Relaxed surfaces of GaAl2As3 (Cc)

Miller indices refer to the conventional cell with roughly a = 7.0 Å, b = 12.2 Å, c = 7.0 Å, beta = 109.5°. A slab's termination, or an adsorbate's site, needn't be the most stable one. Unless it was free, the lattice is the bulk crystal's, which may come from another functional.

A (010) slab (8 Al, 12 As and 4 Ga atoms), relaxed in r2SCAN:
24
Lattice="6.9477 0 0 2.3086 6.553 0 0 0 23.9817" pbc="T T F"
As 3.524 2.494 6.755
As 8.151 5.772 6.751
Ga 3.738 0.187 7.445
Al 1.416 3.464 7.456
Al 4.538 3.218 8.88
Al 9.166 6.487 8.878
As 6.852 2.392 9.009
As 4.536 5.673 9.009
As 3.408 2.41 10.943
As 8.036 5.692 10.943
Ga 8.028 3.226 11.033
Al 5.708 6.497 11.03
Ga 4.554 3.226 12.949
As 6.882 2.41 13.038
As 4.562 5.692 13.038
Al 9.182 6.497 12.952
As 3.378 2.392 14.973
As 8.01 5.673 14.972
Al 8.012 3.218 15.101
Al 5.692 6.487 15.104
Ga 0.264 0.187 16.537
Al 4.89 3.464 16.525
As 6.998 2.494 17.226
As 4.677 5.772 17.231

A (33-1) slab (24 Al, 36 As and 12 Ga atoms), relaxed in r2SCAN with the first 24 atoms held:
72
Lattice="6.9519 0 0 0.0111 19.6587 0 0 0 23.9759" pbc="T T F"
Al 4.344 0.001 10.982
As 4.346 2.457 10.984
Al 2.031 3.278 10.988
As 2.03 5.734 10.982
Al 6.667 6.554 10.988
As 6.665 9.011 10.983
Al 4.348 9.83 10.983
As 4.35 12.286 10.985
Ga 2.031 13.106 10.985
As 2.037 15.565 10.986
Ga 6.673 16.383 10.982
As 6.672 18.841 10.986
Al 0.869 0.003 12.994
As 0.866 2.46 12.989
Al 5.501 3.279 12.989
As 5.504 5.735 12.991
Ga 3.185 6.555 12.991
As 3.191 9.014 12.992
Ga 0.874 9.832 12.988
As 0.874 12.29 12.992
Al 5.509 13.109 12.988
As 5.511 15.565 12.99
Al 3.195 16.385 12.994
As 3.194 18.842 12.988
As 4.477 2.552 6.752
As 2.147 5.824 6.762
As 6.789 9.101 6.767
As 4.473 12.373 6.77
As 2.156 15.649 6.77
As 6.805 18.933 6.759
Al 4.672 0.235 7.417
Al 2.357 3.505 7.424
Ga 0.033 6.782 7.434
Ga 4.672 10.059 7.439
Al 2.36 13.34 7.447
Al 0.045 16.619 7.433
Ga 5.473 3.252 8.905
Al 3.153 6.525 8.901
Al 0.842 9.807 8.913
Al 5.471 13.086 8.911
Al 3.155 16.36 8.904
Ga 0.846 19.636 8.911
As 0.848 2.441 8.986
As 5.476 5.716 8.993
As 3.161 8.986 8.993
As 0.84 12.266 8.986
As 5.48 15.547 8.981
As 3.176 18.824 8.981
As 4.322 2.443 14.993
As 1.995 5.715 14.99
As 6.632 8.987 14.987
As 4.319 12.264 14.979
As 2.005 15.545 14.983
As 6.648 18.826 14.994
Ga 1.993 3.252 15.065
Al 6.622 6.526 15.069
Al 4.31 9.803 15.073
Al 2.002 13.083 15.072
Al 6.636 16.364 15.064
Ga 4.318 19.639 15.064
Al 3.514 6.784 16.537
Al 1.196 10.059 16.531
Ga 5.83 13.335 16.535
Ga 3.514 16.612 16.545
Al 1.192 0.237 16.556
Al 5.833 3.51 16.553
As 0.999 2.553 17.222
As 5.624 5.824 17.209
As 3.306 9.095 17.205
As 0.992 12.374 17.206
As 5.633 15.65 17.208
As 3.328 18.929 17.218

A (101) slab (24 Al, 36 As and 12 Ga atoms), relaxed in r2SCAN with the first 24 atoms held:
72
Lattice="11.3411 0 0 0 12.0435 0 0 0 23.9802" pbc="T T F"
Ga 2.835 1.001 10.985
Al 8.502 1.004 10.989
As 1.416 3.01 10.985
As 7.087 3.012 10.985
Al 2.832 5.018 10.989
Ga 8.505 5.021 10.985
As 1.418 7.026 10.984
As 7.086 7.026 10.988
Al 2.836 9.034 10.985
Al 8.507 9.032 10.985
As 1.416 11.039 10.988
As 7.089 11.039 10.984
As 4.251 1.004 12.995
As 9.924 1.004 12.992
Al 0.001 3.012 12.992
Al 5.671 3.01 12.992
As 4.254 5.017 12.992
As 9.922 5.017 12.995
Ga 0 7.023 12.992
Al 5.667 7.026 12.996
As 4.251 9.034 12.992
As 9.922 9.032 12.992
Ga 5.67 11.043 12.992
Al 11.337 11.04 12.996
As 1.271 3.015 6.765
As 6.942 3.007 6.765
As 1.264 7.021 6.766
As 6.929 7.025 6.76
As 1.259 11.041 6.76
As 6.934 11.044 6.766
Al 2.436 1 7.435
Ga 8.113 1.001 7.433
Ga 2.443 5.021 7.433
Al 8.107 5.021 7.435
Al 2.432 9.034 7.43
Al 8.103 9.031 7.43
Al 0.047 3.009 8.905
Al 5.717 3.013 8.905
Al 0.041 7.027 8.91
Ga 5.712 7.023 8.91
Ga 0.041 11.042 8.91
Al 5.712 11.038 8.91
As 4.29 1.004 8.986
As 9.959 1.006 8.997
As 4.288 5.016 8.997
As 9.961 5.018 8.986
As 4.283 9.034 8.985
As 9.954 9.031 8.985
As 1.449 3.006 14.992
As 7.119 3.015 14.992
As 1.457 7.028 14.99
As 7.123 7.025 14.987
As 1.452 11.04 14.987
As 7.128 11.037 14.99
Al 2.879 1.002 15.077
Ga 8.546 1.005 15.065
Ga 2.876 5.017 15.065
Al 8.55 5.02 15.077
Al 2.883 9.036 15.072
Al 8.554 9.029 15.072
Al 5.272 3.013 16.55
Al 10.942 3.009 16.55
Al 10.945 7.023 16.539
Al 5.274 11.043 16.539
Ga 5.277 7.022 16.555
Ga 10.948 11.044 16.555
As 4.107 1.004 17.211
As 9.761 1 17.221
As 4.09 5.022 17.221
As 9.777 5.018 17.211
As 4.107 9.031 17.213
As 9.778 9.034 17.213

A (13-3) slab (24 Al, 36 As and 12 Ga atoms), relaxed in r2SCAN with the first 24 atoms held:
72
Lattice="12.0363 0 0 4.0121 11.3546 0 0 0 23.9729" pbc="T T F"
As 2.503 3.548 10.985
As 10.527 3.547 10.983
As 6.517 3.55 10.983
Al 4.509 4.966 10.982
Al 8.525 4.97 10.984
Ga 12.532 4.969 10.985
As 6.518 9.226 10.983
As 10.528 9.224 10.984
As 14.538 9.225 10.983
Ga 4.51 10.642 10.982
Al 8.525 10.647 10.984
Al 12.532 10.645 10.983
As 0.496 0.708 12.99
As 4.505 0.709 12.989
As 8.522 0.71 12.989
Al 2.499 2.129 12.989
Ga 6.514 2.126 12.988
Al 10.529 2.131 12.99
As 4.506 6.385 12.989
As 8.519 6.387 12.991
As 12.533 6.389 12.989
Ga 6.511 7.808 12.991
Al 10.524 7.805 12.988
Al 14.541 7.808 12.99
As 2.506 3.402 6.766
As 6.512 3.386 6.761
As 10.528 3.4 6.764
As 6.513 9.08 6.769
As 10.527 9.065 6.755
As 14.543 9.079 6.765
Ga 4.513 4.576 7.426
Al 8.521 4.567 7.43
Al 12.531 4.567 7.441
Al 8.528 10.247 7.431
Al 12.528 10.244 7.43
Ga 4.509 10.254 7.436
Al 2.504 2.176 8.906
Ga 6.516 2.167 8.915
Al 10.526 2.176 8.901
Al 6.514 7.85 8.905
Ga 10.527 7.847 8.908
Al 14.542 7.853 8.905
As 4.507 0.742 8.987
As 8.524 0.741 8.985
As 0.497 0.752 8.991
As 4.51 6.422 8.992
As 8.518 6.418 8.984
As 12.536 6.426 8.985
As 2.506 3.585 14.98
As 6.515 3.585 14.989
As 10.523 3.579 14.989
As 6.515 9.27 14.979
As 10.526 9.255 14.988
As 14.539 9.255 14.991
Al 4.511 5.016 15.069
Al 8.52 5.013 15.067
Ga 12.533 5.005 15.063
Al 4.504 10.688 15.067
Al 8.526 10.692 15.068
Ga 12.531 10.687 15.063
Ga 2.502 1.735 16.539
Al 6.519 1.731 16.539
Al 10.524 1.727 16.544
Ga 6.517 7.418 16.533
Al 10.532 7.404 16.544
Al 14.533 7.403 16.545
As 8.519 0.549 17.213
As 0.499 0.56 17.208
As 4.507 0.563 17.208
As 4.516 6.243 17.207
As 8.516 6.239 17.205
As 12.531 6.223 17.217
